Relaxed structures from a DFT study of the gas-phase reaction HN(CH3)2 + cyclo[NHSiH2NHSiH2] → CH3N(CH3)SiH2NHSiH2NH2; second reactant: a molecular model of a silazane ring of two Si, surface modeled: silicon nitride

They can include metastable forms and fragments. Learned potentials proposed many of the starting structures.

A free molecule (2 C, 13 H, 3 N and 2 Si atoms, singlet), relaxed in ωB97X-D3(BJ):
20
pbc="F F F"
C -0.218 1.132 1.685
H -0.431 0.16 2.17
H -0.755 1.917 2.25
H 0.861 1.321 1.777
N -0.61 1.132 0.292
C -2.017 0.866 0.068
H -2.316 -0.13 0.449
H -2.651 1.623 0.566
H -2.247 0.893 -1.008
Si 0.495 1.084 -1.011
H 1.792 1.554 -0.46
H 0.06 1.979 -2.121
N 0.605 -0.491 -1.72
H 0.583 -0.576 -2.725
Si 0.628 -1.923 -0.772
H 0.984 -3.034 -1.703
H -0.669 -2.267 -0.125
N 1.698 -1.668 0.548
H 2.674 -1.462 0.403
H 1.533 -2.109 1.438

The reactants' complex (2 C, 13 H, 3 N and 2 Si atoms, singlet), relaxed in ωB97X-D3(BJ):
20
pbc="F F F"
C 0.652 -2.401 -0.382
H 0.315 -3.411 -0.089
H 0.78 -2.361 -1.472
H 1.63 -2.207 0.085
N -0.281 -1.357 0.041
H -1.143 -1.446 -0.487
C -0.571 -1.42 1.475
H 0.362 -1.233 2.027
H -0.973 -2.403 1.781
H -1.284 -0.63 1.744
N 1.014 2.389 -0.82
H 1.918 2.825 -0.788
Si -0.53 2.982 -0.396
H -1.332 3.654 -1.461
H -0.586 3.892 0.788
N -0.988 1.338 -0.099
H -1.894 0.908 -0.073
Si 0.578 0.682 -0.527
H 0.755 -0.019 -1.83
H 1.577 0.219 0.484
